Relaxed structures: R-3c PrAlO3(11-20) on P3121 Te(10-10)

2 cells of PrAlO3(11-20) on 3 of Te(10-10), with [2-201] along [1-21-3]; the film is strained by +2.7% and −2.6% in the plane and +0.3% along its normal. The learned potential PET-MAD placed the film on the substrate, for up to three pairs of terminations. DFT then relaxed up to 6 Å on each side of the interface, with the rest of the substrate held and the rest of the film rigid, and the same atoms of each slab alone.

The interface (28 Al, 84 O, 28 Pr and 54 Te atoms), relaxed in r2SCAN+rVV10:
194
Lattice="4.4666 5.9503 0 -8.9331 5.9503 0 0 0 56" pbc="T T F"
Te -6.184 5.838 7.13
Te -1.718 5.838 7.13
Te 2.749 5.838 7.13
Te 1.069 1.902 8.043
Te -3.398 7.852 8.043
Te 1.069 7.852 8.043
Te -1.65 3.876 9.155
Te 2.817 3.876 9.155
Te -1.65 9.826 9.155
Te -8.361 5.936 11.051
Te -3.894 5.936 11.051
Te 0.573 5.936 11.051
Te -1.185 1.983 12.064
Te -5.651 7.934 12.064
Te -1.185 7.934 12.064
Te -3.874 3.967 13.09
Te 0.592 3.967 13.09
Te -3.874 9.917 13.09
Te -6.107 5.95 14.906
Te -1.641 5.95 14.906
Te 2.826 5.95 14.906
Te 1.048 1.983 15.932
Te -3.418 7.934 15.932
Te 1.048 7.934 15.932
Te -1.641 3.967 16.958
Te 2.826 3.967 16.958
Te -1.641 9.917 16.958
Te -8.341 5.95 18.774
Te -3.874 5.95 18.774
Te 0.592 5.95 18.774
Te -1.185 1.983 19.8
Te -5.651 7.934 19.8
Te -1.185 7.934 19.8
Te -3.874 3.967 20.826
Te 0.592 3.967 20.826
Te -3.874 9.917 20.826
Te -6.107 5.95 22.642
Te -1.641 5.95 22.642
Te 2.826 5.95 22.642
Te 1.048 1.983 23.669
Te -3.418 7.934 23.669
Te 1.048 7.934 23.669
Te -1.62 3.984 24.671
Te 2.847 3.98 24.674
Te -1.619 9.93 24.672
Te -3.891 6.037 26.445
Te -8.336 5.992 26.462
Te 0.587 6.031 26.487
Te -1.206 1.985 27.519
Te -5.716 7.945 27.521
Te -1.23 7.974 27.526
Te -3.865 3.966 28.38
Te 0.585 4.003 28.413
Te -3.947 9.994 28.458
O -2.605 5.37 30.694
O 2.405 6.535 30.682
O -7.093 8.278 30.694
O -2.044 9.504 30.728
O -4.561 8.887 31.538
Pr 2.138 4.448 31.613
O -0.107 5.967 31.57
Pr -0.114 1.47 31.658
Pr -4.564 4.462 31.688
Pr -2.312 7.425 31.672
O -2.319 2.967 31.812
Al -1.359 4.591 31.768
O -6.783 5.928 31.845
Al 1.181 7.296 31.779
Al -5.84 7.551 31.791
Al -3.297 10.264 31.798
O 0.069 3.715 32.79
O -4.403 6.685 32.823
O -0.233 8.189 32.818
O -4.725 11.131 32.788
O -2.127 5.185 33.304
O 1.942 6.683 33.302
O -6.587 8.175 33.308
O -2.54 9.657 33.324
O -0.09 1.473 34.16
O -4.566 4.457 34.199
Al 1.02 2.95 34.385
Pr -2.329 2.963 34.39
Pr -6.787 5.941 34.401
Al -3.443 5.923 34.398
Pr -0.091 5.936 34.388
Al 3.26 5.952 34.389
Pr -4.565 8.911 34.401
Al -1.204 8.93 34.402
O 2.14 4.452 34.579
O -2.314 7.42 34.57
O -0.285 3.658 35.593
O -4.745 6.641 35.606
O 0.102 8.215 35.603
O -4.365 11.192 35.596
O -2.538 5.143 35.879
O 2.362 6.737 35.876
O -7.008 8.116 35.876
O -2.109 9.705 35.885
O -0.09 5.938 36.837
O -4.556 8.913 36.837
Pr -0.092 1.476 37.073
Pr -4.558 4.451 37.073
Al -1.207 4.45 37.076
Pr 2.142 4.452 37.081
Al -5.673 7.425 37.076
Pr -2.325 7.427 37.081
Al 1.026 7.426 37.076
Al -3.44 10.401 37.076
O -2.324 2.963 37.313
O -6.791 5.939 37.313
O 0.042 3.814 38.349
O -4.424 6.789 38.349
O -0.221 8.062 38.351
O -4.687 11.037 38.351
O -2.19 5.303 38.477
O 2.012 6.574 38.474
O -6.656 8.278 38.477
O -2.455 9.549 38.474
O -0.09 1.475 39.511
O -4.556 4.45 39.511
Pr -0.092 5.939 39.748
Pr -4.558 8.914 39.748
Pr -2.325 2.965 39.755
Al 1.026 2.963 39.751
Pr -6.791 5.94 39.755
Al -3.44 5.938 39.751
Al 3.26 5.938 39.75
Al -1.207 8.913 39.75
O 2.142 4.451 39.988
O -2.324 7.426 39.988
O -0.221 3.599 41.026
O -4.687 6.574 41.026
O 0.042 8.277 41.024
O -4.424 11.252 41.024
O -2.455 5.086 41.149
O -6.921 8.061 41.149
O 2.277 6.79 41.152
O -2.19 9.766 41.152
O -0.09 5.938 42.186
O -4.556 8.913 42.186
Pr -0.092 1.476 42.422
Pr -4.558 4.451 42.422
Al -1.207 4.45 42.425
Pr 2.142 4.452 42.43
Al -5.673 7.425 42.425
Pr -2.325 7.427 42.43
Al 1.026 7.426 42.425
Al -3.44 10.401 42.425
O -2.324 2.963 42.663
O -6.791 5.939 42.663
O 0.087 3.76 43.647
O -4.379 6.736 43.647
O -0.268 8.113 43.647
O -4.735 11.088 43.647
O -2.16 5.246 43.879
O 1.984 6.631 43.878
O -6.627 8.221 43.879
O -2.483 9.606 43.878
O -0.087 1.473 44.957
O -4.553 4.448 44.957
Pr -2.322 2.965 45.115
Al 1.034 2.97 45.119
Pr -6.788 5.94 45.115
Al -3.433 5.945 45.119
Pr -0.089 5.939 45.119
Al 3.256 5.929 45.118
Pr -4.556 8.914 45.119
Al -1.21 8.904 45.118
O 2.143 4.451 45.295
O -2.324 7.426 45.295
O -0.253 3.698 46.238
O -4.72 6.673 46.238
O 0.076 8.172 46.236
O -4.391 11.147 46.236
O -2.435 5.179 46.688
O 2.262 6.697 46.691
O -6.901 8.154 46.688
O -2.205 9.672 46.691
Al -1.034 4.312 47.745
Al -5.501 7.288 47.745
Al 0.861 7.561 47.745
Al -3.606 10.537 47.745
O -0.086 5.936 47.752
O -4.553 8.911 47.752
Pr -0.088 1.476 47.904
Pr -4.554 4.451 47.904
Pr 2.147 4.45 47.859
Pr -2.32 7.425 47.859
O -2.323 2.964 48.02
O -6.79 5.939 48.02
O 0.219 3.543 48.842
O -4.248 6.518 48.842
O -0.396 8.331 48.839
O -4.863 11.306 48.839

The strained slab of R-3c PrAlO3(11-20) alone (28 Al, 84 O and 28 Pr atoms), relaxed in r2SCAN+rVV10:
140
Lattice="4.4666 5.9503 0 -8.9331 5.9503 0 0 0 32" pbc="T T F"
O -2.607 5.355 6.943
O 2.48 6.54 6.943
O -7.074 8.331 6.943
O -1.986 9.515 6.943
O -0.064 5.948 7.759
O -4.53 8.924 7.759
Pr -0.063 1.485 7.935
Pr -4.53 4.46 7.935
Pr 2.17 4.46 7.892
Pr -2.296 7.436 7.892
Al -1.35 4.605 8.021
Al 1.223 7.291 8.021
Al -5.816 7.58 8.021
Al -3.243 10.266 8.021
O -2.297 2.973 8.069
O -6.763 5.948 8.069
O 0.087 3.732 9.057
O -4.38 6.707 9.057
O -0.214 8.164 9.057
O -4.68 11.139 9.057
O -2.095 5.211 9.552
O 1.968 6.684 9.552
O -6.561 8.186 9.552
O -2.499 9.66 9.552
O -0.063 1.486 10.422
O -4.53 4.461 10.422
Pr -2.297 2.973 10.64
Al 1.049 2.962 10.642
Pr -6.764 5.948 10.64
Al -3.417 5.937 10.642
Pr -0.064 5.948 10.643
Al 3.29 5.959 10.642
Pr -4.53 8.924 10.643
Al -1.176 8.935 10.642
O 2.17 4.461 10.827
O -2.297 7.436 10.827
O -0.256 3.668 11.848
O -4.723 6.643 11.848
O 0.129 8.228 11.849
O -4.338 11.203 11.849
O -2.513 5.15 12.124
O 2.386 6.747 12.123
O -6.98 8.125 12.124
O -2.081 9.722 12.123
O -0.063 5.948 13.086
O -4.529 8.923 13.086
Pr -0.065 1.486 13.322
Pr -4.531 4.461 13.322
Al -1.18 4.46 13.325
Pr 2.169 4.462 13.329
Al -5.647 7.435 13.325
Pr -2.298 7.437 13.329
Al 1.053 7.435 13.325
Al -3.413 10.411 13.325
O -2.297 2.973 13.562
O -6.764 5.948 13.562
O 0.069 3.824 14.598
O -4.397 6.799 14.598
O -0.194 8.071 14.6
O -4.66 11.046 14.6
O -2.163 5.313 14.726
O 2.039 6.584 14.723
O -6.629 8.288 14.726
O -2.428 9.559 14.723
O -0.063 1.485 15.761
O -4.529 4.46 15.761
Pr -2.298 2.974 16.004
Al 1.053 2.973 16
Pr -6.764 5.949 16.004
Al -3.413 5.948 16
Pr -0.065 5.949 15.997
Al 3.287 5.947 15.999
Pr -4.531 8.924 15.997
Al -1.18 8.923 15.999
O 2.169 4.461 16.237
O -2.297 7.436 16.237
O -0.194 3.609 17.275
O -4.66 6.584 17.275
O 0.069 8.287 17.273
O -4.397 11.262 17.273
O -2.428 5.096 17.398
O 2.304 6.8 17.401
O -6.894 8.071 17.398
O -2.163 9.775 17.401
O -0.063 5.948 18.435
O -4.529 8.923 18.435
Pr -0.065 1.486 18.671
Pr -4.531 4.461 18.671
Al -1.18 4.46 18.674
Pr 2.169 4.462 18.679
Al -5.647 7.435 18.674
Pr -2.298 7.437 18.679
Al 1.053 7.435 18.674
Al -3.413 10.411 18.674
O -2.297 2.973 18.912
O -6.764 5.948 18.912
O 0.114 3.77 19.896
O -4.352 6.745 19.896
O -0.241 8.123 19.896
O -4.708 11.098 19.896
O -2.133 5.255 20.128
O 2.011 6.641 20.127
O -6.6 8.231 20.128
O -2.456 9.616 20.127
O -0.06 1.483 21.206
O -4.526 4.458 21.206
Pr -2.295 2.974 21.363
Al 1.06 2.98 21.368
Pr -6.762 5.949 21.363
Pr -0.063 5.948 21.368
Al 3.283 5.938 21.367
Al -3.406 5.955 21.368
Pr -4.529 8.923 21.368
Al -1.184 8.914 21.367
O 2.17 4.461 21.544
O -2.297 7.436 21.544
O -0.226 3.708 22.487
O -4.693 6.683 22.487
O 0.102 8.182 22.485
O -4.364 11.157 22.485
O -2.408 5.189 22.937
O 2.289 6.707 22.94
O -6.874 8.164 22.937
O -2.178 9.682 22.94
Al -1.008 4.322 23.994
O -0.059 5.946 24.001
Al -5.474 7.297 23.994
Al 0.888 7.571 23.993
O -4.526 8.921 24.001
Al -3.579 10.546 23.993
Pr 2.174 4.46 24.108
Pr -2.293 7.435 24.108
Pr -0.061 1.485 24.152
Pr -4.527 4.46 24.152
O -2.296 2.974 24.269
O -6.763 5.949 24.269
O 0.245 3.552 25.091
O -4.221 6.527 25.091
O -0.369 8.341 25.088
O -4.836 11.316 25.088

The interface (28 Al, 84 O, 28 Pr and 54 Te atoms), relaxed in r2SCAN+rVV10:
194
Lattice="4.4666 5.9503 0 -8.9331 5.9503 0 0 0 56" pbc="T T F"
Te -6.184 5.838 7.111
Te -1.718 5.838 7.111
Te 2.749 5.838 7.111
Te 1.069 1.902 8.024
Te -3.398 7.852 8.024
Te 1.069 7.852 8.024
Te -1.65 3.876 9.136
Te 2.817 3.876 9.136
Te -1.65 9.826 9.136
Te -8.361 5.936 11.032
Te -3.894 5.936 11.032
Te 0.573 5.936 11.032
Te -1.185 1.983 12.045
Te -5.651 7.934 12.045
Te -1.185 7.934 12.045
Te -3.874 3.967 13.071
Te 0.592 3.967 13.071
Te -3.874 9.917 13.071
Te -6.107 5.95 14.887
Te -1.641 5.95 14.887
Te 2.826 5.95 14.887
Te 1.048 1.983 15.913
Te -3.418 7.934 15.913
Te 1.048 7.934 15.913
Te -1.641 3.967 16.939
Te 2.826 3.967 16.939
Te -1.641 9.917 16.939
Te -8.341 5.95 18.756
Te -3.874 5.95 18.756
Te 0.592 5.95 18.756
Te -1.185 1.983 19.782
Te -5.651 7.934 19.782
Te -1.185 7.934 19.782
Te -3.874 3.967 20.808
Te 0.592 3.967 20.808
Te -3.874 9.917 20.808
Te -6.107 5.95 22.624
Te -1.641 5.95 22.624
Te 2.826 5.95 22.624
Te 1.048 1.983 23.65
Te -3.418 7.934 23.65
Te 1.048 7.934 23.65
Te 2.825 3.997 24.649
Te -1.611 9.91 24.635
Te -1.644 3.979 24.665
Te -8.298 5.995 26.415
Te 0.505 5.914 26.459
Te -3.899 6.008 26.72
Te -1.292 1.93 27.324
Te -1.23 7.865 27.632
Te -5.74 7.999 27.696
Te 0.314 3.964 28.431
Te -3.851 10.021 28.435
Te -3.76 3.841 28.483
O 1.081 5.636 30.63
O -3.419 8.568 30.626
O -1.204 2.551 30.731
O -5.744 5.549 30.721
O 1.441 3.035 31.369
O -3.042 6.015 31.396
Pr -5.409 7.648 31.537
Pr -0.939 4.678 31.605
Pr 1.313 7.663 31.637
Al -4.436 4.761 31.737
Al -2.286 7.673 31.745
Pr -3.166 10.616 31.711
Al 0.053 1.79 31.797
Al 2.186 4.711 31.755
O 3.579 6.065 31.815
O -0.905 9.026 31.774
O -3.064 3.95 32.873
O -7.524 6.932 32.888
O -1.081 6.801 33.004
O -5.548 9.772 33.006
O 1.095 5.163 33.121
O -3.346 8.176 33.118
O -5.221 5.437 33.242
O -0.73 2.499 33.263
O 1.315 7.57 34.096
O -3.172 10.56 34.143
Al -2.093 3.144 34.382
Pr 1.34 3.117 34.409
Al -6.552 6.118 34.387
Pr -3.154 6.09 34.392
Al 0.146 6.115 34.382
Pr 3.491 6.115 34.387
Al -4.321 9.088 34.388
Pr -0.975 9.08 34.369
O -1.065 4.685 34.639
O -5.505 7.644 34.637
O -3.42 3.774 35.615
O -7.878 6.761 35.623
O 1.404 5.48 35.694
O -3.064 8.453 35.697
O -1.173 2.33 35.846
O -5.633 5.306 35.845
O -0.807 6.991 35.76
O -5.288 9.956 35.762
O 1.267 3.136 36.832
O -3.2 6.112 36.832
Al 0.149 1.649 37.071
Al -4.317 4.624 37.071
Pr -0.968 4.626 37.075
Al 2.383 4.624 37.071
Pr -5.435 7.601 37.075
Al -2.084 7.599 37.071
Pr 1.265 7.6 37.068
Pr -3.202 10.575 37.068
O 3.499 6.112 37.308
O -0.968 9.087 37.308
O -3.068 3.988 38.344
O 1.136 5.26 38.346
O -7.534 6.963 38.344
O -3.331 8.235 38.346
O -0.833 2.501 38.472
O -5.3 5.476 38.472
O -1.098 6.747 38.469
O -5.565 9.723 38.469
O 1.267 7.599 39.507
O -3.2 10.574 39.507
Al -2.084 3.136 39.746
Pr 1.265 3.137 39.743
Al -6.55 6.112 39.746
Pr -3.202 6.113 39.743
Al 0.149 6.111 39.745
Al -4.317 9.086 39.745
Pr 3.498 6.113 39.75
Pr -0.968 9.088 39.75
O -0.968 4.625 39.983
O -5.434 7.6 39.983
O -3.331 3.773 41.021
O 1.399 5.475 41.019
O -7.797 6.748 41.021
O -3.068 8.45 41.019
O -1.098 2.285 41.144
O -5.565 5.26 41.144
O -0.833 6.964 41.146
O -5.3 9.939 41.146
O 1.267 3.136 42.181
O -3.2 6.112 42.181
Al 0.149 1.649 42.42
Al -4.317 4.624 42.42
Pr -0.968 4.626 42.425
Al 2.383 4.624 42.42
Pr -5.435 7.601 42.425
Al -2.084 7.599 42.42
Pr 1.265 7.6 42.417
Pr -3.202 10.575 42.417
O 3.499 6.112 42.658
O -0.968 9.087 42.658
O -3.095 3.989 43.744
O 1.11 5.309 43.667
O -7.561 6.964 43.744
O -3.356 8.284 43.667
O -0.865 2.499 43.769
O -5.332 5.474 43.769
O -1.132 6.77 43.846
O -5.599 9.745 43.846
O 1.212 7.635 44.935
O -3.255 10.61 44.935
Al -2.079 3.143 45.114
Pr 1.269 3.126 45.13
Al -6.545 6.118 45.114
Pr -3.198 6.102 45.13
Al 0.14 6.112 45.115
Pr 3.545 6.096 45.094
Al -4.326 9.087 45.115
Pr -0.922 9.072 45.094
O -0.946 4.614 45.309
O -5.413 7.589 45.309
O 1.426 5.408 46.282
O -3.04 8.383 46.282
O -1.032 2.247 46.353
O -5.499 5.222 46.353
O -3.257 3.842 46.526
O -7.724 6.818 46.526
O -0.873 6.904 46.61
O -5.34 9.879 46.61
Al 2.272 4.755 47.747
Al -2.194 7.73 47.747
Al -0.03 1.732 47.766
O 1.356 3.07 47.841
Al -4.497 4.707 47.766
O -3.111 6.045 47.841
Pr -0.892 4.655 47.858
Pr -5.359 7.631 47.858
Pr 1.327 7.639 47.905
Pr -3.139 10.614 47.905
O 3.655 6.016 48.09
O -0.812 8.992 48.09
O 1.016 5.571 48.821
O -3.451 8.546 48.821
O -1.21 2.642 48.862
O -5.677 5.617 48.862

The strained slab of R-3c PrAlO3(11-20) alone (28 Al, 84 O and 28 Pr atoms), relaxed in r2SCAN+rVV10:
140
Lattice="4.4666 5.9503 0 -8.9331 5.9503 0 0 0 32" pbc="T T F"
O 1.002 5.64 6.901
O -3.465 8.615 6.901
O -1.238 2.598 6.966
O -5.705 5.574 6.966
O 1.445 3.038 7.637
O -3.022 6.013 7.637
Pr -0.931 4.686 7.875
Pr -5.398 7.661 7.875
Pr 1.314 7.656 7.911
Pr -3.152 10.631 7.911
Al 0.033 1.812 8.014
Al 2.159 4.72 7.985
Al -4.434 4.787 8.014
O 3.578 6.061 7.982
Al -2.308 7.695 7.985
O -0.889 9.036 7.982
O -3.097 3.958 9.148
O -7.564 6.934 9.148
O -1.076 6.83 9.266
O -5.543 9.805 9.266
O 1.122 5.188 9.389
O -3.345 8.163 9.389
O -0.759 2.489 9.496
O -5.226 5.465 9.496
O 1.31 7.581 10.372
O -3.156 10.556 10.372
Al -2.098 3.148 10.64
Al -6.565 6.123 10.64
Al 0.147 6.127 10.641
Pr 3.493 6.113 10.617
Al -4.319 9.102 10.641
Pr -0.973 9.088 10.617
Pr 1.323 3.124 10.658
Pr -3.144 6.099 10.658
O -1.056 4.687 10.873
O -5.523 7.662 10.873
O -3.416 3.784 11.877
O -7.883 6.759 11.877
O 1.395 5.488 11.955
O -0.819 6.993 12.015
O -3.071 8.463 11.955
O -5.286 9.968 12.015
O -1.166 2.342 12.097
O -5.633 5.317 12.097
O 1.263 3.144 13.086
O -3.203 6.119 13.086
Al 0.146 1.657 13.325
Al -4.32 4.632 13.325
Pr -0.971 4.634 13.33
Al 2.38 4.632 13.325
Pr -5.438 7.609 13.33
Al -2.087 7.607 13.325
Pr 1.262 7.608 13.322
Pr -3.205 10.583 13.322
O 3.495 6.12 13.563
O -0.971 9.095 13.563
O -3.071 3.996 14.598
O 1.132 5.268 14.601
O -7.538 6.971 14.598
O -3.334 8.243 14.601
O -0.836 2.509 14.726
O -5.303 5.484 14.726
O -1.101 6.755 14.724
O -5.568 9.73 14.724
O 1.263 7.607 15.761
O -3.203 10.582 15.761
Al -2.087 3.144 16
Pr 1.262 3.145 15.997
Al -6.553 6.12 16
Pr -3.205 6.12 15.997
Al 0.146 6.119 16
Pr 3.495 6.121 16.005
Al -4.32 9.094 16
Pr -0.971 9.096 16.005
O -0.971 4.632 16.238
O -5.438 7.608 16.238
O -3.334 3.78 17.275
O 1.395 5.483 17.273
O -7.801 6.755 17.275
O -3.071 8.458 17.273
O -1.101 2.292 17.398
O -5.568 5.268 17.398
O -0.836 6.972 17.401
O -5.303 9.947 17.401
O 1.263 3.144 18.436
O -3.203 6.119 18.436
Al 0.146 1.657 18.675
Al -4.32 4.632 18.675
Pr -0.971 4.634 18.68
Al 2.38 4.632 18.675
Pr -5.438 7.609 18.68
Al -2.087 7.607 18.675
Pr 1.262 7.608 18.672
Pr -3.205 10.583 18.672
O 3.495 6.12 18.913
O -0.971 9.095 18.913
O 1.107 5.317 19.921
O -3.36 8.292 19.921
O -0.868 2.507 20.024
O -3.098 3.996 19.999
O -5.335 5.482 20.024
O -7.564 6.972 19.999
O -1.135 6.778 20.1
O -5.602 9.753 20.1
O 1.209 7.643 21.19
O -3.258 10.618 21.19
Pr 3.542 6.104 21.348
Pr -0.925 9.079 21.348
Pr 1.265 3.134 21.385
Al -2.082 3.151 21.369
Al -6.548 6.126 21.369
Pr -3.201 6.109 21.385
Al 0.137 6.12 21.37
Al -4.33 9.095 21.37
O -0.949 4.622 21.564
O -5.416 7.597 21.564
O 1.423 5.416 22.537
O -3.043 8.391 22.537
O -1.035 2.255 22.607
O -5.502 5.23 22.607
O -3.261 3.85 22.78
O -7.727 6.825 22.78
O -0.876 6.912 22.865
O -5.343 9.887 22.865
Al -0.033 1.739 24.021
Al -4.5 4.715 24.021
Al 2.269 4.763 24.002
Al -2.198 7.738 24.002
O 1.353 3.078 24.095
Pr -0.895 4.663 24.113
O -3.114 6.053 24.095
Pr -5.362 7.639 24.113
Pr 1.324 7.647 24.159
Pr -3.142 10.622 24.159
O 3.652 6.024 24.344
O -0.815 8.999 24.344
O -1.214 2.65 25.116
O -5.68 5.625 25.116
O 1.013 5.579 25.076
O -3.454 8.554 25.076
